Relaxed structures from a DFT study of the reaction O-Hf(C5H5)(NMe2)2* + H2O → O-Hf(C5H5)(NMe2)(OH)* + HNMe2 (co-reactant's ligand exchange; following O-H* + HfCp(NMe2)3 → O-Hf(C5H5)(NMe2)2* + HNMe2; the grafted Hf is bonded to two O of the surface) on hydroxylated monoclinic HfO2(-111), with 2.3 terminal OH and 2.3 bridging OH per nm²

They can include metastable forms and reference structures, such as a clean host or a free molecule. Learned potentials proposed many of the starting structures, and made any amorphous part.

A slab (C7H23Hf37NO79), relaxed in r2SCAN+rVV10 with the first 45 atoms held:
147
Lattice="11.8704 0 0 -4.9449 11.0328 0 0 0 27.5" pbc="T T F"
H 5.751 0.775 6.004
H 0.148 4.439 6
H 6.411 8.122 6.001
O 6.536 0.742 6.556
O 0.933 4.409 6.553
O 7.196 8.091 6.554
H 7.313 2.317 6.789
H 1.708 5.995 6.787
H -3.897 9.674 6.787
O 7.827 3.063 7.194
O 2.221 6.74 7.193
O -3.384 10.418 7.194
O 10.59 0.437 7.717
O 4.985 4.115 7.717
O -0.62 7.793 7.717
O 4.18 0.523 7.891
O -1.425 4.201 7.891
O 4.84 7.878 7.891
O 1.743 1.992 8.309
Hf 9.5 2.307 8.263
O 8.008 5.67 8.308
Hf 3.895 5.984 8.263
O 2.403 9.348 8.307
Hf -1.71 9.662 8.263
Hf 6.26 0.164 8.485
O 8.253 0.694 8.528
Hf 3.756 2.563 8.468
Hf 0.655 3.841 8.484
O 2.648 4.372 8.528
Hf -1.849 6.241 8.467
Hf 6.92 7.519 8.484
O -2.957 8.05 8.527
Hf 4.416 9.918 8.467
Hf 0.508 0.409 8.787
Hf 6.774 4.087 8.787
Hf 1.168 7.764 8.787
O 5.817 2.116 9.188
O 0.213 5.793 9.187
O 6.478 9.47 9.187
O -0.556 2.245 9.378
O 5.71 5.923 9.378
O 0.104 9.6 9.378
O 8.502 3.201 9.728
O 2.897 6.879 9.728
O -2.708 10.556 9.728
O 3.693 2.752 10.43
O -1.908 6.45 10.441
O 4.362 10.118 10.432
O 6.606 0.145 10.787
O 1.004 3.823 10.79
O 7.285 7.506 10.803
O 0.208 0.294 10.939
O 6.472 3.98 10.936
O 0.865 7.66 10.946
Hf 5.492 1.974 11.289
Hf -0.131 5.668 11.322
Hf 6.158 9.329 11.293
Hf -0.268 2.274 11.538
Hf 6.001 5.961 11.537
O 4.225 0.413 11.635
O -1.384 4.083 11.612
O 4.885 7.773 11.609
Hf 0.388 9.633 11.589
O 9.624 1.678 11.666
Hf 8.511 3.489 11.747
O 4.017 5.365 11.662
Hf 2.902 7.179 11.743
O -1.585 9.032 11.689
Hf -2.688 10.845 11.751
Hf 8.358 0.12 11.972
Hf 2.754 3.804 11.962
Hf -2.814 7.451 12.024
O 1.772 1.781 12.357
O 8.037 5.466 12.363
O 2.429 9.161 12.351
O 7.226 1.945 12.497
O 1.629 5.636 12.504
O -3.963 9.308 12.523
O 4.557 3.02 12.826
O 5.211 10.367 12.836
O -1.062 6.641 12.893
O -0.278 2.536 13.571
O 5.98 6.214 13.566
O 0.349 9.861 13.627
O 8.796 3.484 13.899
O 3.205 7.203 13.901
O 2.416 3.681 14.04
O -2.386 10.879 13.975
O -3.162 7.335 14.135
O 3.092 11.027 14.073
Hf 1.47 1.691 14.498
Hf 7.727 5.345 14.489
Hf 2.107 9.037 14.489
O 6.244 8.751 14.703
O 5.588 1.423 14.767
Hf 7.588 1.927 14.799
Hf 4.494 3.262 14.777
O -0.006 5.046 14.82
Hf 1.981 5.603 14.772
Hf -3.659 9.292 14.759
Hf 5.136 10.568 14.796
O 0.229 0.098 14.996
Hf -1.272 3.436 15.037
O 6.511 3.782 15.003
Hf -1.114 6.833 14.975
Hf 4.992 7.156 15.015
O 0.919 7.431 14.993
Hf -0.606 10.914 15.151
O 9.66 1.559 15.427
O 4.06 5.266 15.397
O 3.252 1.786 15.546
O 9.482 5.247 15.544
O -1.532 8.899 15.525
O 3.928 9.016 15.565
O 0.419 2.685 16.104
O 6.671 6.396 16.098
O 1.18 10.087 16.065
H 0.953 3.441 16.473
H 7.189 7.142 16.476
H 1.674 10.824 16.505
O 1.778 4.931 16.709
O -3.815 8.716 16.698
O 7.321 1.383 16.75
H 2.623 4.856 17.162
O -1.304 10.747 17.187
H 8.137 1.347 17.256
N -0.997 6.999 17.385
H 1.132 6.954 17.479
H 0.458 8.569 17.456
H 3.435 0.533 17.643
Hf -2.122 8.861 17.617
H -0.565 4.965 17.78
C 0.297 7.553 17.844
H -2.282 5.414 17.92
C -1.263 5.749 18.104
H 0.357 7.572 18.938
H 6.961 9.207 19.088
H -1.121 5.872 19.184
H 1.705 0.233 19.375
C -3.894 9.148 19.446
C -3 10.229 19.565
H 8.273 6.962 19.73
C -3.195 7.963 19.752
C -1.744 9.718 19.988
C -1.872 8.323 20.112
H -0.849 10.294 20.17
H -1.099 7.645 20.437

A slab (C7H23Hf37NO79), relaxed in r2SCAN+rVV10 with the first 45 atoms held:
147
Lattice="11.8704 0 0 -4.9449 11.0328 0 0 0 27.5" pbc="T T F"
H 5.751 0.775 6.004
H 0.148 4.439 6
H 6.411 8.122 6.001
O 6.536 0.742 6.556
O 0.933 4.409 6.553
O 7.196 8.091 6.554
H 7.313 2.317 6.789
H 1.708 5.995 6.787
H -3.897 9.674 6.787
O 7.827 3.063 7.194
O 2.221 6.74 7.193
O -3.384 10.418 7.194
O 10.59 0.437 7.717
O 4.985 4.115 7.717
O -0.62 7.793 7.717
O 4.18 0.523 7.891
O -1.425 4.201 7.891
O 4.84 7.878 7.891
O 1.743 1.992 8.309
Hf 9.5 2.307 8.263
O 8.008 5.67 8.308
Hf 3.895 5.984 8.263
O 2.403 9.348 8.307
Hf -1.71 9.662 8.263
Hf 6.26 0.164 8.485
O 8.253 0.694 8.528
Hf 3.756 2.563 8.468
Hf 0.655 3.841 8.484
O 2.648 4.372 8.528
Hf -1.849 6.241 8.467
Hf 6.92 7.519 8.484
O -2.957 8.05 8.527
Hf 4.416 9.918 8.467
Hf 0.508 0.409 8.787
Hf 6.774 4.087 8.787
Hf 1.168 7.764 8.787
O 5.817 2.116 9.188
O 0.213 5.793 9.187
O 6.478 9.47 9.187
O -0.556 2.245 9.378
O 5.71 5.923 9.378
O 0.104 9.6 9.378
O 8.502 3.201 9.728
O 2.897 6.879 9.728
O -2.708 10.556 9.728
O 3.693 2.752 10.43
O -1.908 6.449 10.441
O 4.362 10.118 10.432
O 6.606 0.145 10.786
O 1.004 3.823 10.79
O 7.285 7.506 10.803
O 0.208 0.294 10.938
O 6.472 3.98 10.935
O 0.865 7.66 10.946
Hf 5.492 1.974 11.289
Hf -0.131 5.668 11.322
Hf 6.158 9.329 11.294
Hf -0.268 2.274 11.538
Hf 6.001 5.961 11.537
O 4.226 0.413 11.635
O -1.384 4.083 11.611
O 4.885 7.773 11.609
Hf 0.388 9.633 11.59
O 9.624 1.678 11.666
Hf 8.511 3.489 11.747
O 4.017 5.365 11.662
Hf 2.902 7.18 11.744
O -1.584 9.032 11.69
Hf -2.688 10.845 11.752
Hf 8.359 0.12 11.972
Hf 2.754 3.804 11.962
Hf -2.814 7.451 12.024
O 1.772 1.781 12.357
O 8.037 5.466 12.363
O 2.429 9.161 12.35
O 7.226 1.945 12.497
O 1.629 5.636 12.504
O -3.963 9.309 12.522
O 4.557 3.02 12.826
O 5.211 10.366 12.836
O -1.062 6.641 12.893
O -0.278 2.536 13.571
O 5.98 6.214 13.566
O 0.349 9.862 13.627
O 8.796 3.484 13.899
O 3.206 7.203 13.9
O 2.417 3.681 14.04
O -2.386 10.879 13.974
O -3.162 7.335 14.134
O 3.093 11.027 14.073
Hf 1.47 1.691 14.498
Hf 7.727 5.345 14.489
Hf 2.107 9.038 14.489
O 6.244 8.751 14.701
O 5.588 1.423 14.767
Hf 7.588 1.927 14.799
Hf 4.495 3.261 14.777
O -0.005 5.046 14.82
Hf 1.982 5.603 14.772
Hf -3.658 9.292 14.759
Hf 5.137 10.568 14.796
O 0.229 0.098 14.996
Hf -1.271 3.437 15.037
O 6.511 3.782 15.003
Hf -1.113 6.833 14.975
Hf 4.992 7.157 15.015
O 0.919 7.431 14.992
Hf -0.607 10.914 15.151
O 9.66 1.56 15.427
O 4.061 5.266 15.397
O 3.252 1.786 15.545
O 9.482 5.247 15.544
O -1.533 8.899 15.525
O 3.929 9.017 15.565
O 0.42 2.685 16.104
O 6.671 6.397 16.097
O 1.181 10.088 16.064
H 0.953 3.44 16.474
H 7.19 7.142 16.476
H 1.675 10.826 16.504
O 7.321 1.38 16.75
O 1.78 4.93 16.708
O -3.816 8.716 16.697
H 2.625 4.854 17.162
O -1.307 10.747 17.186
H 8.136 1.344 17.257
N -0.997 6.999 17.384
H 1.132 6.945 17.482
H 0.466 8.564 17.452
H 3.438 0.532 17.647
Hf -2.123 8.86 17.617
H -0.568 4.965 17.782
C 0.3 7.551 17.844
H -2.284 5.417 17.923
C -1.264 5.75 18.105
H 0.358 7.574 18.937
H 6.957 9.178 19.094
H -1.121 5.875 19.185
H 1.677 0.226 19.363
C -3.897 9.133 19.449
C -3.016 10.226 19.56
H 8.297 6.952 19.743
C -3.182 7.958 19.758
C -1.753 9.732 19.984
C -1.863 8.336 20.114
H -0.864 10.319 20.163
H -1.081 7.669 20.44
